Relaxed structures from a DFT study of these cases, among others:
- the reaction ZnCl* + F* → Zn vacancy + ZnFCl(g) at a top Zn atom (originally bonded to 5 F) on ZnF2(110)
- a top Zn atom (originally bonded to 5 F) carrying 1 Cl (the surface has 1 F fewer) on ZnF2(110)
- the reaction Zn* + F* + HCl(g) → ZnCl* + HF(g) at a top Zn atom (originally bonded to 5 F) on ZnF2(110)
- the reaction Zn* + 2 F* → Zn vacancy + ZnF2(g) at a top Zn atom (originally bonded to 5 F) on ZnF2(110)
- the reaction Zn* + 2 F* + SiCl4(g) → Zn vacancy + ZnFCl(g) + SiFCl3(g) at a top Zn atom (originally bonded to 5 F) on ZnF2(110)
- the reaction Zn* + F* + SiCl4(g) → ZnCl* + SiFCl3(g) at a top Zn atom (originally bonded to 5 F) on ZnF2(110)
- the etch reaction ZnF2(s) + HCl(g) → ZnFCl(g) + HF(g) of bulk ZnF2 (P42/mnm)
- the reaction Zn* + 2 F* + HCl(g) → Zn vacancy + ZnFCl(g) + HF(g) at a top Zn atom (originally bonded to 5 F) on ZnF2(110)

They can include metastable forms and reference structures, such as a clean host or a free molecule. Learned potentials proposed many of the starting structures, and made any amorphous part.

A slab (96 F and 48 Zn atoms), relaxed in r2SCAN+rVV10 with the first 40 atoms held:
144
Lattice="13.2354 0 0 6.6177 12.4841 0 0 0 30" pbc="T T F"
F 0.038 0 6
F 6.654 0 6
F 6.655 3.121 6
F 13.273 3.121 6
F 6.655 6.242 6
F 13.272 6.242 6
F 6.656 9.364 6
F 13.272 9.363 6
F 4.474 1.561 6.997
F 11.092 1.561 6.997
F 4.474 4.682 6.997
F 11.091 4.682 6.997
F 4.474 7.803 6.997
F 11.091 7.803 6.997
F 11.091 10.924 6.997
F 17.709 10.924 6.997
Zn 6.56 1.561 7.133
Zn 13.178 1.561 7.133
Zn 6.56 4.682 7.133
Zn 13.178 4.682 7.133
Zn 6.56 7.803 7.133
Zn 13.178 7.803 7.133
Zn 6.56 10.924 7.133
Zn 13.178 10.924 7.133
F 2.024 1.561 7.246
F 8.642 1.561 7.245
F 8.642 4.682 7.246
F 15.259 4.682 7.246
F 8.642 7.803 7.246
F 15.259 7.803 7.245
F 8.642 10.924 7.246
F 15.259 10.924 7.246
Zn 3.267 0 7.312
Zn 9.885 0 7.311
Zn 3.267 3.121 7.311
Zn 9.884 3.121 7.311
Zn 9.884 6.242 7.312
Zn 16.502 6.242 7.311
Zn 9.884 9.363 7.312
Zn 16.502 9.363 7.311
F 6.461 0 8.561
F 13.08 0.001 8.561
F 6.463 3.122 8.561
F 13.082 3.122 8.561
F 6.466 6.243 8.562
F 13.078 6.243 8.561
F 6.463 9.363 8.561
F 13.08 9.364 8.561
F 3.409 0 9.265
F 10.025 -0.001 9.265
F 3.407 3.121 9.265
F 10.025 3.121 9.265
F 3.409 6.243 9.265
F 10.025 6.242 9.265
F 10.026 9.363 9.265
F 16.643 9.363 9.265
F 1.325 1.561 10.446
F 7.943 1.561 10.444
F 7.943 4.682 10.445
F 14.561 4.683 10.443
F 7.942 7.803 10.447
F 14.56 7.803 10.445
F 7.942 10.923 10.447
F 14.56 10.924 10.446
Zn 0.003 0 10.561
Zn 6.62 0.001 10.562
Zn 3.312 1.561 10.559
Zn 9.931 1.56 10.558
Zn 6.621 3.122 10.562
Zn 13.239 3.123 10.561
Zn 3.312 4.682 10.558
Zn 9.93 4.681 10.559
Zn 6.62 6.242 10.562
Zn 13.238 6.243 10.562
Zn 9.93 7.802 10.559
Zn 16.547 7.803 10.559
Zn 6.62 9.364 10.562
Zn 13.238 9.364 10.562
Zn 9.93 10.924 10.558
Zn 16.547 10.923 10.559
F 5.299 1.561 10.688
F 11.918 1.562 10.681
F 5.299 4.682 10.685
F 11.917 4.682 10.688
F 5.299 7.803 10.683
F 11.916 7.803 10.686
F 11.917 10.925 10.684
F 18.534 10.924 10.685
F 3.218 0 11.854
F 9.833 0 11.854
F 3.218 3.122 11.854
F 9.831 3.121 11.853
F 9.834 6.242 11.854
F 16.451 6.242 11.854
F 9.836 9.363 11.853
F 16.451 9.363 11.855
F 0.154 0 12.562
F 6.78 0.002 12.562
F 6.779 3.122 12.562
F 13.401 3.121 12.561
F 6.773 6.242 12.563
F 13.396 6.242 12.562
F 6.775 9.364 12.563
F 13.397 9.364 12.562
Zn 3.36 0.001 13.807
Zn 9.977 0.001 13.806
Zn 3.355 3.122 13.807
Zn 9.975 3.121 13.806
Zn 3.359 6.242 13.806
Zn 9.976 6.243 13.807
Zn 9.975 9.364 13.806
Zn 16.593 9.363 13.807
F 4.6 1.562 13.883
F 11.219 1.56 13.873
F 4.601 4.681 13.882
F 11.219 4.681 13.872
F 4.601 7.802 13.877
F 11.218 7.804 13.88
F 11.219 10.924 13.881
F 17.836 10.923 13.88
Zn 6.682 1.561 13.991
Zn 13.3 1.56 13.989
Zn 6.684 4.681 13.992
Zn 13.299 4.681 13.99
Zn 6.682 7.803 13.992
Zn 13.3 7.802 13.99
Zn 6.683 10.924 13.991
Zn 13.301 10.924 13.99
F 2.15 1.56 14.119
F 8.769 1.56 14.124
F 8.771 4.683 14.124
F 15.385 4.682 14.122
F 8.767 7.803 14.119
F 15.386 7.802 14.123
F 8.769 10.924 14.121
F 15.386 10.924 14.119
F 6.596 0 15.125
F 13.211 0 15.125
F 6.602 3.12 15.126
F 13.205 3.12 15.124
F 6.598 6.241 15.126
F 13.207 6.241 15.124
F 6.586 9.364 15.124
F 13.219 9.362 15.123

A slab (1 Cl, 95 F and 48 Zn atoms), relaxed in r2SCAN+rVV10 with the first 40 atoms held:
144
Lattice="13.2354 0 0 6.6177 12.4841 0 0 0 30" pbc="T T F"
F 0.038 0 6
F 6.654 0 6
F 6.655 3.121 6
F 13.273 3.121 6
F 6.655 6.242 6
F 13.272 6.242 6
F 6.656 9.364 6
F 13.272 9.363 6
F 4.474 1.561 6.997
F 11.092 1.561 6.997
F 4.474 4.682 6.997
F 11.091 4.682 6.997
F 4.474 7.803 6.997
F 11.091 7.803 6.997
F 11.091 10.924 6.997
F 17.709 10.924 6.997
Zn 6.56 1.561 7.133
Zn 13.178 1.561 7.133
Zn 6.56 4.682 7.133
Zn 13.178 4.682 7.133
Zn 6.56 7.803 7.133
Zn 13.178 7.803 7.133
Zn 6.56 10.924 7.133
Zn 13.178 10.924 7.133
F 2.024 1.561 7.246
F 8.642 1.561 7.245
F 8.642 4.682 7.246
F 15.259 4.682 7.246
F 8.642 7.803 7.246
F 15.259 7.803 7.245
F 8.642 10.924 7.246
F 15.259 10.924 7.246
Zn 3.267 0 7.312
Zn 9.885 0 7.311
Zn 3.267 3.121 7.311
Zn 9.884 3.121 7.311
Zn 9.884 6.242 7.312
Zn 16.502 6.242 7.311
Zn 9.884 9.363 7.312
Zn 16.502 9.363 7.311
F 13.059 0.005 8.555
F 6.455 3.123 8.56
F 13.086 3.125 8.558
F 6.449 6.243 8.559
F 13.093 6.242 8.559
F 6.455 9.362 8.56
F 13.088 9.36 8.557
F 13.059 12.479 8.556
F 3.43 0.014 9.26
F 3.404 3.129 9.268
F 10.045 3.139 9.262
F 3.41 6.242 9.269
F 10.038 6.242 9.278
F 10.044 9.345 9.262
F 16.637 9.355 9.268
F 16.663 12.47 9.26
F 1.328 1.55 10.412
F 7.927 1.544 10.393
F 7.945 4.695 10.428
F 7.944 7.79 10.428
F 7.928 10.942 10.394
F 14.563 10.936 10.411
Zn 9.921 1.551 10.524
Zn 13.251 3.115 10.546
F 14.565 4.697 10.458
F 14.565 7.789 10.456
Zn 13.251 9.371 10.546
Zn 9.92 10.933 10.524
Zn 6.606 0.001 10.554
Zn 13.223 0.001 10.553
Zn 3.313 1.572 10.564
Zn 6.641 3.127 10.56
Zn 3.322 4.686 10.563
Zn 9.939 4.692 10.602
Zn 6.627 6.243 10.561
Zn 13.242 6.243 10.56
Zn 9.938 7.791 10.603
Zn 16.558 7.799 10.563
Zn 6.641 9.36 10.561
Zn 16.548 10.912 10.565
F 5.299 1.579 10.699
F 11.913 1.57 10.69
F 5.306 4.682 10.696
F 11.939 4.684 10.684
F 5.306 7.805 10.692
F 11.937 7.802 10.684
F 11.913 10.917 10.688
F 18.535 10.907 10.697
F 3.213 0.008 11.844
F 9.707 3.075 11.803
F 9.709 9.409 11.804
F 16.444 12.476 11.843
F 3.208 3.134 11.866
F 9.834 6.241 11.902
F 16.469 6.242 11.87
F 16.438 9.349 11.865
F 13.503 3.068 12.535
F 13.504 9.419 12.534
F 6.773 0.017 12.555
F 6.822 3.148 12.568
F 6.786 6.242 12.577
F 13.439 6.242 12.626
F 6.824 9.335 12.568
F 6.773 12.467 12.554
F 11.271 4.494 13.426
F 11.272 7.991 13.429
Zn 3.383 0.021 13.793
F 11.214 1.551 13.84
Zn 3.317 3.144 13.818
Zn 9.913 3.095 13.751
Zn 3.398 6.242 13.818
Zn 16.555 9.339 13.818
Zn 9.914 9.391 13.752
F 11.215 10.935 13.849
Zn 16.62 12.463 13.793
F 4.604 1.599 13.876
Zn 13.256 4.618 13.91
F 4.593 4.665 13.93
Zn 10.286 6.242 13.878
F 4.594 7.817 13.928
Zn 13.257 7.867 13.907
F 17.84 10.884 13.867
Zn 13.294 1.528 13.974
Zn 6.681 1.577 13.986
Zn 6.767 4.699 13.999
Zn 6.769 7.784 13.999
Zn 6.68 10.905 13.986
Zn 13.297 10.955 13.975
F 8.763 1.521 14.116
F 2.154 1.562 14.147
F 15.393 10.921 14.149
F 8.762 10.963 14.118
F 8.905 4.737 14.205
F 15.335 4.729 14.156
F 8.907 7.748 14.206
F 15.335 7.754 14.154
F 6.563 0.017 15.121
F 6.669 3.141 15.121
F 13.206 3.102 15.097
F 6.598 6.241 15.135
F 6.67 9.343 15.121
F 13.208 9.379 15.096
F 19.792 12.466 15.119
Cl 12.335 6.243 15.445

A slab (1 Cl, 95 F and 48 Zn atoms), relaxed in r2SCAN+rVV10 with the first 40 atoms held:
144
Lattice="13.2354 0 0 6.6177 12.4841 0 0 0 30" pbc="T T F"
F 0.038 0 6
F 6.654 0 6
F 6.655 3.121 6
F 13.273 3.121 6
F 6.655 6.242 6
F 13.272 6.242 6
F 6.656 9.364 6
F 13.272 9.363 6
F 4.474 1.561 6.997
F 11.092 1.561 6.997
F 4.474 4.682 6.997
F 11.091 4.682 6.997
F 4.474 7.803 6.997
F 11.091 7.803 6.997
F 11.091 10.924 6.997
F 17.709 10.924 6.997
Zn 6.56 1.561 7.133
Zn 13.178 1.561 7.133
Zn 6.56 4.682 7.133
Zn 13.178 4.682 7.133
Zn 6.56 7.803 7.133
Zn 13.178 7.803 7.133
Zn 6.56 10.924 7.133
Zn 13.178 10.924 7.133
F 2.024 1.561 7.246
F 8.642 1.561 7.245
F 8.642 4.682 7.246
F 15.259 4.682 7.246
F 8.642 7.803 7.246
F 15.259 7.803 7.245
F 8.642 10.924 7.246
F 15.259 10.924 7.246
Zn 3.267 0 7.312
Zn 9.885 0 7.311
Zn 3.267 3.121 7.311
Zn 9.884 3.121 7.311
Zn 9.884 6.242 7.312
Zn 16.502 6.242 7.311
Zn 9.884 9.363 7.312
Zn 16.502 9.363 7.311
F 6.452 0.004 8.56
F 6.461 3.123 8.564
F 13.079 3.119 8.553
F 6.459 6.241 8.564
F 13.076 6.246 8.553
F 6.451 9.36 8.56
F 13.066 9.365 8.558
F 19.682 12.483 8.558
F 3.431 0.002 9.261
F 10.033 0.008 9.263
F 3.427 3.121 9.262
F 10.031 3.129 9.275
F 3.429 6.243 9.263
F 10.03 6.234 9.275
F 10.032 9.354 9.263
F 16.664 9.362 9.261
F 1.333 1.547 10.4
F 7.94 1.56 10.434
F 7.957 4.683 10.431
F 14.573 4.682 10.405
F 7.94 7.804 10.435
F 14.568 7.816 10.401
F 7.94 10.924 10.417
F 14.557 10.925 10.419
Zn 13.258 3.117 10.545
Zn 13.257 6.247 10.545
Zn 9.927 10.924 10.544
Zn 16.544 10.923 10.546
Zn 0.001 0 10.557
Zn 6.619 0.001 10.557
Zn 3.319 1.56 10.555
Zn 9.929 1.568 10.564
Zn 6.638 3.127 10.566
Zn 3.323 4.682 10.552
Zn 9.949 4.681 10.599
Zn 6.637 6.238 10.566
Zn 9.929 7.795 10.566
Zn 16.555 7.804 10.555
Zn 6.62 9.364 10.557
Zn 13.238 9.364 10.556
F 5.307 1.574 10.705
F 11.919 1.57 10.698
F 5.31 4.682 10.703
F 11.936 4.682 10.669
F 5.308 7.791 10.706
F 11.919 7.795 10.698
F 11.916 10.924 10.689
F 18.533 10.923 10.692
F 3.197 -0.001 11.845
F 3.193 3.121 11.844
F 16.429 6.242 11.844
F 9.818 9.374 11.837
F 16.431 9.364 11.846
F 16.438 12.474 11.837
F 9.78 3.108 11.883
F 9.782 6.253 11.885
F 13.51 3.085 12.531
F 13.506 6.279 12.531
F 6.833 3.162 12.582
F 6.837 6.201 12.58
F 6.791 9.367 12.556
F 13.421 9.37 12.555
F 6.802 12.477 12.555
F 13.406 12.482 12.556
F 11.324 4.678 13.45
Zn 3.357 0.006 13.795
F 11.241 1.499 13.811
F 4.597 1.555 13.809
Zn 3.339 3.114 13.793
Zn 10.112 3.094 13.827
F 4.566 4.678 13.8
Zn 3.353 6.249 13.793
Zn 10.125 6.271 13.829
F 4.6 7.813 13.802
F 11.244 7.87 13.806
Zn 9.936 9.387 13.788
Zn 16.59 9.357 13.797
Zn 16.556 12.462 13.788
Zn 13.315 4.682 13.91
F 11.211 10.925 13.874
F 17.828 10.921 13.875
Zn 6.693 1.559 13.973
Zn 13.315 1.551 13.974
Zn 6.608 4.682 14.006
Zn 6.698 7.803 13.971
Zn 13.319 7.812 13.974
Zn 6.67 10.925 13.99
Zn 13.289 10.921 13.988
F 8.775 1.542 14.106
F 8.778 7.819 14.107
F 15.373 10.899 14.125
F 8.756 10.95 14.129
F 2.152 1.569 14.177
F 15.375 4.685 14.166
F 15.393 7.789 14.183
Cl 8.982 4.687 15.029
F 6.592 0.003 15.115
F 13.21 0.004 15.123
F 6.436 3.104 15.112
F 13.067 3.137 15.059
F 13.044 6.227 15.054
F 6.417 6.26 15.109
F 6.598 9.357 15.115
F 13.218 9.359 15.123

A slab (1 Cl, 95 F and 48 Zn atoms), relaxed in r2SCAN+rVV10 with the first 40 atoms held:
144
Lattice="13.2354 0 0 6.6177 12.4841 0 0 0 30" pbc="T T F"
F 0.038 0 6
F 6.654 0 6
F 6.655 3.121 6
F 13.273 3.121 6
F 6.655 6.242 6
F 13.272 6.242 6
F 6.656 9.364 6
F 13.272 9.363 6
F 4.474 1.561 6.997
F 11.092 1.561 6.997
F 4.474 4.682 6.997
F 11.091 4.682 6.997
F 4.474 7.803 6.997
F 11.091 7.803 6.997
F 11.091 10.924 6.997
F 17.709 10.924 6.997
Zn 6.56 1.561 7.133
Zn 13.178 1.561 7.133
Zn 6.56 4.682 7.133
Zn 13.178 4.682 7.133
Zn 6.56 7.803 7.133
Zn 13.178 7.803 7.133
Zn 6.56 10.924 7.133
Zn 13.178 10.924 7.133
F 2.024 1.561 7.246
F 8.642 1.561 7.245
F 8.642 4.682 7.246
F 15.259 4.682 7.246
F 8.642 7.803 7.246
F 15.259 7.803 7.245
F 8.642 10.924 7.246
F 15.259 10.924 7.246
Zn 3.267 0 7.312
Zn 9.885 0 7.311
Zn 3.267 3.121 7.311
Zn 9.884 3.121 7.311
Zn 9.884 6.242 7.312
Zn 16.502 6.242 7.311
Zn 9.884 9.363 7.312
Zn 16.502 9.363 7.311
F 13.083 3.119 8.549
F 13.085 6.248 8.544
F 6.439 0.001 8.557
F 13.051 0.001 8.556
F 6.464 3.126 8.564
F 6.458 6.241 8.564
F 6.458 9.358 8.563
F 13.069 9.364 8.553
F 3.436 0.009 9.259
F 10.042 -0.001 9.261
F 3.419 3.124 9.265
F 10.029 3.142 9.275
F 3.425 6.245 9.265
F 10.028 6.236 9.287
F 10.038 9.338 9.263
F 16.656 9.36 9.264
F 1.33 1.539 10.387
F 7.923 1.547 10.416
F 7.956 4.695 10.449
F 14.575 4.689 10.42
F 7.942 7.789 10.443
F 14.57 7.807 10.419
F 7.925 10.939 10.395
F 14.557 10.936 10.408
Zn 9.916 1.561 10.541
Zn 13.261 3.11 10.533
Zn 13.257 6.247 10.524
Zn 13.244 9.373 10.541
Zn 9.916 10.93 10.521
Zn 6.601 0.001 10.556
Zn 13.218 0.001 10.556
Zn 3.314 1.566 10.56
Zn 6.646 3.13 10.566
Zn 3.327 4.685 10.551
Zn 9.953 4.689 10.636
F 11.95 4.681 10.636
Zn 6.632 6.239 10.568
Zn 9.935 7.785 10.606
Zn 16.56 7.803 10.557
Zn 6.636 9.361 10.563
Zn 16.542 10.916 10.553
F 5.3 1.583 10.713
F 11.909 1.576 10.701
F 5.309 4.682 10.709
F 5.308 7.798 10.705
F 11.936 7.799 10.7
F 11.908 10.919 10.689
F 18.529 10.91 10.701
F 3.196 0.006 11.843
F 9.729 9.408 11.805
F 16.429 12.469 11.836
F 3.191 3.132 11.854
F 9.689 3.072 11.852
F 16.45 6.241 11.856
F 9.848 6.25 11.933
F 16.419 9.354 11.856
F 13.56 3.047 12.512
F 13.53 6.267 12.54
F 13.489 9.411 12.531
F 6.76 0.001 12.559
F 6.814 3.165 12.583
F 6.796 6.21 12.592
F 6.814 9.352 12.567
F 6.77 12.472 12.557
F 11.338 4.5 13.262
F 11.264 8.028 13.52
Zn 3.367 0.024 13.792
F 11.22 1.498 13.814
F 4.577 1.59 13.837
Zn 3.27 3.131 13.803
Zn 10.03 3.066 13.796
Zn 13.266 4.65 13.833
Zn 3.373 6.253 13.803
Zn 16.541 9.337 13.809
Zn 9.851 9.41 13.758
Zn 16.558 12.442 13.786
F 4.536 4.655 13.879
Zn 10.458 6.264 13.882
F 4.574 7.827 13.868
Zn 13.268 7.831 13.881
F 11.187 10.926 13.864
F 17.809 10.894 13.872
Zn 13.289 1.544 13.977
Zn 6.669 1.556 13.976
Zn 6.62 4.686 14.008
Zn 6.763 7.79 13.995
Zn 6.647 10.922 13.993
Zn 13.261 10.915 13.991
F 8.749 1.505 14.104
F 8.728 10.996 14.128
F 2.13 1.569 14.187
F 15.307 4.737 14.168
F 15.325 7.743 14.186
F 8.851 7.795 14.168
F 15.354 10.889 14.153
F 12.43 6.224 14.834
F 13.101 3.16 15.049
Cl 9.074 4.752 14.985
F 13.161 0.003 15.126
F 6.518 3.113 15.117
F 6.424 6.252 15.119
F 13.189 9.316 15.099
F 6.625 9.351 15.118
F 13.16 12.478 15.116

A slab (1 Cl, 95 F and 48 Zn atoms), relaxed in r2SCAN+rVV10 with the first 40 atoms held:
144
Lattice="13.2354 0 0 6.6177 12.4841 0 0 0 30" pbc="T T F"
F 0.038 0 6
F 6.654 0 6
F 6.655 3.121 6
F 13.273 3.121 6
F 6.655 6.242 6
F 13.272 6.242 6
F 6.656 9.364 6
F 13.272 9.363 6
F 4.474 1.561 6.997
F 11.092 1.561 6.997
F 4.474 4.682 6.997
F 11.091 4.682 6.997
F 4.474 7.803 6.997
F 11.091 7.803 6.997
F 11.091 10.924 6.997
F 17.709 10.924 6.997
Zn 6.56 1.561 7.133
Zn 13.178 1.561 7.133
Zn 6.56 4.682 7.133
Zn 13.178 4.682 7.133
Zn 6.56 7.803 7.133
Zn 13.178 7.803 7.133
Zn 6.56 10.924 7.133
Zn 13.178 10.924 7.133
F 2.024 1.561 7.246
F 8.642 1.561 7.245
F 8.642 4.682 7.246
F 15.259 4.682 7.246
F 8.642 7.803 7.246
F 15.259 7.803 7.245
F 8.642 10.924 7.246
F 15.259 10.924 7.246
Zn 3.267 0 7.312
Zn 9.885 0 7.311
Zn 3.267 3.121 7.311
Zn 9.884 3.121 7.311
Zn 9.884 6.242 7.312
Zn 16.502 6.242 7.311
Zn 9.884 9.363 7.312
Zn 16.502 9.363 7.311
F 6.487 0 8.56
F 13.104 0.002 8.561
F 6.478 3.123 8.558
F 13.096 3.122 8.564
F 6.478 6.241 8.559
F 13.102 6.242 8.564
F 6.488 9.364 8.56
F 13.103 9.361 8.56
F 3.344 0 9.265
F 9.979 0.006 9.265
F 3.343 3.122 9.267
F 9.957 3.131 9.277
F 3.344 6.242 9.267
F 9.956 6.232 9.278
F 9.977 9.357 9.265
F 16.579 9.363 9.264
F 1.296 1.579 10.523
F 7.921 1.573 10.518
F 7.906 4.683 10.541
F 14.526 4.683 10.533
F 7.922 7.792 10.519
F 14.53 7.783 10.528
F 7.924 10.925 10.492
F 14.541 10.923 10.489
Zn 6.599 0 10.566
Zn 13.217 -0.001 10.563
F 5.265 1.541 10.592
Zn 3.282 1.56 10.561
Zn 9.911 1.565 10.566
F 11.898 1.553 10.623
Zn 6.57 3.116 10.555
Zn 13.189 3.127 10.575
Zn 3.277 4.681 10.56
F 5.263 4.683 10.6
Zn 9.885 4.681 10.606
F 11.876 4.681 10.601
Zn 6.57 6.25 10.556
Zn 13.187 6.237 10.575
F 5.265 7.825 10.594
Zn 9.911 7.798 10.566
F 11.898 7.812 10.621
Zn 16.517 7.804 10.56
Zn 6.599 9.366 10.566
Zn 13.218 9.365 10.563
Zn 9.914 10.923 10.555
F 11.897 10.923 10.625
Zn 16.53 10.924 10.555
F 18.514 10.926 10.623
F 3.268 3.121 11.861
F 9.967 3.101 11.892
F 16.506 6.242 11.86
F 9.964 6.262 11.892
F 9.859 9.371 11.852
F 16.487 9.365 11.857
F 9.869 12.482 11.858
F 16.478 12.477 11.851
F 6.515 3.067 12.548
F 6.513 6.297 12.549
F 0.054 -0.001 12.568
F 13.188 3.169 12.597
F 13.179 6.193 12.598
F 6.656 9.371 12.57
F 13.283 9.367 12.568
F 13.267 12.474 12.57
F 8.57 4.684 13.528
Zn 3.309 0.001 13.813
Zn 3.309 3.111 13.814
Zn 3.315 6.251 13.813
Zn 9.961 9.383 13.804
Zn 16.541 9.362 13.813
Zn 16.583 12.466 13.804
Zn 9.787 3.096 13.853
Zn 6.591 4.682 13.935
Zn 9.791 6.271 13.854
F 17.796 10.9 13.943
F 2.078 1.548 13.982
F 8.679 1.499 14.011
Zn 6.603 1.55 14.003
F 11.151 1.551 13.973
Zn 13.223 1.554 13.99
F 4.544 4.68 14.039
Zn 13.303 4.682 14.05
F 15.346 4.682 13.988
Zn 6.602 7.813 14.005
F 11.152 7.817 13.976
Zn 13.225 7.809 13.991
F 15.314 7.813 13.973
F 8.678 7.863 14.014
Zn 6.638 10.919 14.006
F 11.177 10.945 13.952
Zn 13.258 10.928 14.008
F 4.532 1.566 14.055
F 4.531 7.798 14.056
F 8.717 10.923 14.082
F 15.339 10.928 14.083
Cl 10.923 4.683 15.045
F 6.575 0 15.15
F 6.752 3.139 15.1
F 13.401 3.093 15.147
F 6.741 6.224 15.103
F 13.403 6.27 15.148
F 13.205 9.364 15.138
F 19.811 12.482 15.136
F 6.577 9.364 15.151

A slab (94 F and 47 Zn atoms), relaxed in r2SCAN+rVV10 with the first 40 atoms held:
141
Lattice="13.2354 0 0 6.6177 12.4841 0 0 0 30" pbc="T T F"
F 0.038 0 6
F 6.654 0 6
F 6.655 3.121 6
F 13.273 3.121 6
F 6.655 6.242 6
F 13.272 6.242 6
F 6.656 9.364 6
F 13.272 9.363 6
F 4.474 1.561 6.997
F 11.092 1.561 6.997
F 4.474 4.682 6.997
F 11.091 4.682 6.997
F 4.474 7.803 6.997
F 11.091 7.803 6.997
F 11.091 10.924 6.997
F 17.709 10.924 6.997
Zn 6.56 1.561 7.133
Zn 13.178 1.561 7.133
Zn 6.56 4.682 7.133
Zn 13.178 4.682 7.133
Zn 6.56 7.803 7.133
Zn 13.178 7.803 7.133
Zn 6.56 10.924 7.133
Zn 13.178 10.924 7.133
F 2.024 1.561 7.246
F 8.642 1.561 7.245
F 8.642 4.682 7.246
F 15.259 4.682 7.246
F 8.642 7.803 7.246
F 15.259 7.803 7.245
F 8.642 10.924 7.246
F 15.259 10.924 7.246
Zn 3.267 0 7.312
Zn 9.885 0 7.311
Zn 3.267 3.121 7.311
Zn 9.884 3.121 7.311
Zn 9.884 6.242 7.312
Zn 16.502 6.242 7.311
Zn 9.884 9.363 7.312
Zn 16.502 9.363 7.311
F 6.45 0.016 8.539
F 13.088 3.136 8.547
F 13.1 9.345 8.548
F 13.073 0.01 8.556
F 6.443 3.113 8.553
F 6.446 6.225 8.551
F 13.102 6.236 8.572
F 6.453 9.37 8.556
F 9.989 0.036 9.263
F 3.394 3.119 9.273
F 10.003 3.176 9.289
F 3.37 6.237 9.271
F 10.051 6.236 9.263
F 10.028 9.303 9.278
F 16.6 9.353 9.268
F 10.037 12.477 9.264
F 1.33 1.541 10.402
F 7.923 7.828 10.417
F 7.935 10.939 10.445
F 14.563 10.934 10.365
F 7.898 1.583 10.519
Zn 6.586 3.133 10.542
Zn 13.237 3.093 10.51
F 7.89 4.652 10.5
F 14.545 4.699 10.532
Zn 6.635 6.269 10.529
F 14.547 7.762 10.549
Zn 13.24 9.373 10.524
Zn 9.92 10.889 10.543
Zn 16.542 10.934 10.548
Zn 13.226 12.466 10.505
Zn 3.307 1.543 10.561
Zn 9.91 1.602 10.561
F 11.904 1.56 10.646
Zn 3.305 4.678 10.559
Zn 13.204 6.233 10.575
F 5.282 7.811 10.636
Zn 16.544 7.802 10.574
Zn 6.617 9.37 10.571
F 11.916 10.917 10.603
F 18.519 10.929 10.642
Zn 19.839 12.481 10.564
F 5.303 1.572 10.716
F 5.29 4.679 10.696
Zn 9.924 4.734 10.665
Zn 9.922 7.751 10.694
F 11.96 4.666 10.766
F 11.964 7.797 10.761
F 9.83 0.011 11.825
F 3.223 3.113 11.862
F 9.804 3.112 11.888
F 9.788 6.226 11.866
F 16.503 6.224 11.869
F 9.869 9.399 11.864
F 16.434 9.369 11.858
F 9.897 12.481 11.856
F 13.455 2.963 12.496
F 6.686 6.324 12.521
F 13.479 9.524 12.507
F 13.343 12.378 12.501
F 0.126 0.013 12.568
F 6.708 9.397 12.569
F 6.619 3.134 12.694
F 13.394 6.216 12.783
Zn 6.706 1.458 13.718
Zn 13.204 4.502 13.741
Zn 10.018 0.018 13.777
Zn 3.294 3.116 13.81
Zn 6.743 4.855 13.823
Zn 3.413 6.224 13.814
Zn 13.3 7.982 13.762
Zn 9.996 9.271 13.844
Zn 16.586 9.374 13.813
F 17.834 10.944 13.807
Zn 10.022 12.454 13.811
Zn 9.921 3.206 13.865
F 4.559 7.812 13.917
F 11.407 7.979 13.91
F 8.698 1.487 13.973
Zn 13.287 1.508 14.03
F 4.66 1.61 13.952
F 11.198 1.589 13.982
F 11.291 4.515 13.953
F 4.622 4.597 14.003
Zn 6.705 10.913 13.994
F 11.265 10.933 13.988
F 2.189 1.518 14.12
F 15.345 4.731 14.083
F 15.323 7.75 14.075
Zn 6.72 7.885 14.094
F 8.774 10.943 14.078
Zn 13.316 10.948 14.092
F 15.401 10.945 14.147
F 8.636 8.034 14.222
F 8.34 4.059 14.519
F 6.616 0.128 15.097
F 13.417 3.143 15.08
F 6.448 6.236 15.103
F 13.432 9.344 15.146
F 6.366 9.437 15.188
F 19.835 12.46 15.163
